Relaxed structures: I4/mmm Ba2ZrO4(001) on Fm-3m HfO2(111)

3 cells of Ba2ZrO4(001) on 5 of HfO2(111), with [1-10] along [1-21]; the film is strained by +4.3% and +0.4% in the plane and −1.2% along its normal. The learned potential PET-MAD placed the film on the substrate, for up to three pairs of terminations. DFT then relaxed up to 6 Å on each side of the interface, with the rest of the substrate held and the rest of the film rigid, and the same atoms of each slab alone.

The interface (18 Ba, 35 Hf, 106 O and 9 Zr atoms), relaxed in r2SCAN+rVV10:
168
Lattice="0 6.1702 0 -8.9059 -3.0851 0 0 0 53.76" pbc="T T F"
O -8.904 -1.029 7.446
O -5.342 -1.029 7.446
O -7.123 2.056 7.446
O -3.56 2.056 7.446
O -1.779 5.142 7.446
Hf -7.128 -0.006 8.244
Hf -3.565 -0.006 8.244
Hf -5.346 3.079 8.244
Hf -1.784 3.079 8.244
Hf -0.003 6.164 8.244
O -7.124 -2.058 8.977
O -8.905 1.027 8.977
O -5.343 1.027 8.977
O -1.78 1.027 8.977
O -3.561 4.112 8.977
O -7.125 -0.002 10.378
O -3.562 -0.002 10.378
O -5.343 3.083 10.378
O -1.781 3.083 10.378
O 0 6.168 10.378
Hf -7.131 -2.059 11.12
Hf -5.35 1.026 11.12
Hf -1.787 1.026 11.12
Hf -3.569 4.111 11.12
Hf -0.006 4.111 11.12
O -5.344 -1.03 11.848
O -7.125 2.055 11.848
O -3.563 2.055 11.848
O 0 2.055 11.848
O -1.782 5.14 11.848
O -7.125 -2.057 13.316
O -5.343 1.028 13.316
O -1.781 1.028 13.316
O -3.562 4.114 13.316
O 0 4.114 13.316
Hf -5.343 -1.028 14.043
Hf -7.125 2.057 14.043
Hf -3.562 2.057 14.043
Hf 0 2.057 14.043
Hf -1.781 5.142 14.043
O -7.125 0 14.77
O -3.562 0 14.77
O 0 0 14.77
O -5.343 3.085 14.77
O -1.781 3.085 14.77
O -5.343 -1.028 16.224
O -7.125 2.057 16.224
O -3.562 2.057 16.224
O 0 2.057 16.224
O -1.781 5.142 16.224
Hf -7.125 0 16.951
Hf -3.562 0 16.951
Hf 0 0 16.951
Hf -5.343 3.085 16.951
Hf -1.781 3.085 16.951
O -7.125 -2.057 17.678
O -5.343 1.028 17.678
O -1.781 1.028 17.678
O -3.562 4.114 17.678
O 0 4.114 17.678
O -7.125 0 19.133
O -3.562 0 19.133
O 0 0 19.133
O -5.343 3.085 19.133
O -1.781 3.085 19.133
Hf -7.125 -2.057 19.86
Hf -5.343 1.028 19.86
Hf -1.781 1.028 19.86
Hf -3.562 4.114 19.86
Hf 0 4.114 19.86
O -5.343 -1.028 20.587
O -7.125 2.057 20.587
O -3.562 2.057 20.587
O 0 2.057 20.587
O -1.781 5.142 20.587
O -8.903 0.95 22.01
O -7.072 -1.978 22.057
O -5.313 0.995 22.075
O -1.832 1.106 22.058
O -3.594 4.08 22.076
Hf -5.343 -1.027 22.748
Hf -3.566 2.061 22.745
Hf -8.903 -1.064 22.823
Hf -7.203 2.064 22.804
Hf -1.697 5.153 22.797
O -8.902 3.072 23.214
O -3.481 -0.043 23.522
O -5.429 3.04 23.53
O -7.177 0.064 23.59
O -1.72 3.152 23.581
O -5.35 -0.997 24.885
O -3.55 2.103 24.877
O -8.901 -1.214 25.028
O -7.29 2.128 25.077
O -1.607 5.222 25.062
Hf -3.513 0.012 25.554
Hf -5.391 3.095 25.57
Hf -1.792 3.087 25.647
Hf -7.114 -0.009 25.664
O -5.328 1.112 26.42
O -3.548 4.215 26.437
Hf -0.012 6.146 26.362
O -6.956 -2.005 26.636
O -1.949 1.097 26.619
O -0.002 3.866 26.635
O -0.036 6.104 28.343
Ba -3.155 -0.114 28.995
Ba -5.982 2.689 29.015
O -6 -0.087 29.075
O -3.322 2.558 29.067
Ba -0.022 2.743 29.052
O -1.581 4.39 30.788
O -7.541 -1.872 30.934
O -1.556 1.245 30.948
Zr -6.022 -0.299 31.036
O -7.577 1.294 30.952
Zr -3.071 2.817 30.999
Zr -0.107 5.886 31.044
O -4.569 4.343 31.105
O -4.547 1.238 31.262
Ba -6.041 2.778 32.949
Ba -3.062 -0.323 32.953
Ba -0.104 2.813 32.954
O -0.153 5.844 33.037
O -2.913 2.918 33.141
O -6.249 -0.277 33.163
O -3.076 -0.293 35.543
O -6.044 2.792 35.543
O -0.107 2.792 35.543
Ba -6.043 -0.289 35.7
Ba -3.075 2.796 35.7
Ba -0.106 5.881 35.7
O -7.529 -1.833 37.64
Zr -3.075 -0.29 37.642
O -7.527 1.25 37.643
O -4.561 1.252 37.64
O -1.589 1.25 37.643
Zr -6.044 2.795 37.642
Zr -0.106 2.795 37.642
O -4.558 4.335 37.643
O -1.592 4.337 37.64
Ba -6.043 -0.289 39.584
Ba -3.074 2.796 39.584
Ba -0.106 5.881 39.584
O -3.075 -0.29 39.741
O -6.044 2.795 39.741
O -0.107 2.795 39.741
O -6.051 -0.291 42.151
O -3.083 2.794 42.151
O -0.114 5.879 42.151
Ba -3.075 -0.287 42.315
Ba -6.043 2.798 42.315
Ba -0.106 2.798 42.315
O -7.531 -1.834 44.282
Zr -6.042 -0.286 44.287
O -7.533 1.252 44.282
O -4.562 1.251 44.282
O -1.595 1.252 44.282
Zr -3.074 2.799 44.287
O -4.564 4.337 44.282
O -1.594 4.337 44.282
Zr -0.105 5.884 44.287
Ba -3.067 -0.283 46.177
Ba -6.035 2.802 46.177
Ba -0.098 2.802 46.177
O -6.058 -0.297 46.327
O -3.09 2.788 46.327
O -0.121 5.873 46.327

The strained slab of I4/mmm Ba2ZrO4(001) alone (18 Ba, 36 O and 9 Zr atoms), relaxed in r2SCAN+rVV10:
63
Lattice="0 6.1702 0 -8.9059 -3.0851 0 0 0 30.72" pbc="T T F"
O -6.077 -0.531 6.685
O -3.09 3.052 6.681
O -0.125 5.637 6.687
Ba -3.012 -0.45 6.813
Ba -0.042 2.942 6.814
Ba -6 2.95 6.815
O -4.535 1.232 8.617
O -1.564 1.241 8.627
O -7.512 -1.865 8.741
Zr -6.006 -0.282 8.719
O -7.497 1.23 8.724
Zr -3.042 2.775 8.711
Zr -0.077 5.887 8.723
O -4.54 4.322 8.806
O -1.572 4.313 8.808
Ba -3.045 -0.269 10.682
Ba -6.009 2.777 10.68
Ba -0.075 2.788 10.68
O -6.03 -0.272 10.833
O -3.075 2.648 10.825
O -0.111 5.87 10.834
O -3.05 -0.308 13.259
O -6.019 2.777 13.259
O -0.082 2.777 13.259
Ba -6.018 -0.304 13.415
Ba -3.049 2.781 13.415
Ba -0.081 5.866 13.415
O -7.504 -1.849 15.356
Zr -3.05 -0.306 15.358
O -7.502 1.235 15.358
O -4.535 1.236 15.356
O -1.564 1.235 15.358
Zr -6.018 2.779 15.358
Zr -0.081 2.78 15.358
O -4.533 4.32 15.358
O -1.567 4.322 15.356
Ba -6.018 -0.305 17.299
Ba -3.049 2.78 17.299
Ba -0.08 5.866 17.299
O -3.05 -0.306 17.457
O -6.019 2.779 17.457
O -0.082 2.779 17.457
O -6.026 -0.306 19.867
O -3.057 2.779 19.867
O -0.089 5.864 19.867
Ba -3.049 -0.302 20.031
Ba -6.018 2.783 20.031
Ba -0.081 2.783 20.031
O -7.506 -1.849 21.998
Zr -6.017 -0.301 22.003
O -7.507 1.237 21.997
O -4.537 1.236 21.998
O -1.57 1.236 21.997
Zr -3.048 2.784 22.003
O -4.539 4.322 21.997
O -1.569 4.321 21.998
Zr -0.08 5.869 22.003
Ba -3.042 -0.299 23.893
Ba -6.01 2.786 23.893
Ba -0.073 2.786 23.893
O -6.033 -0.312 24.042
O -3.064 2.773 24.042
O -0.096 5.858 24.042
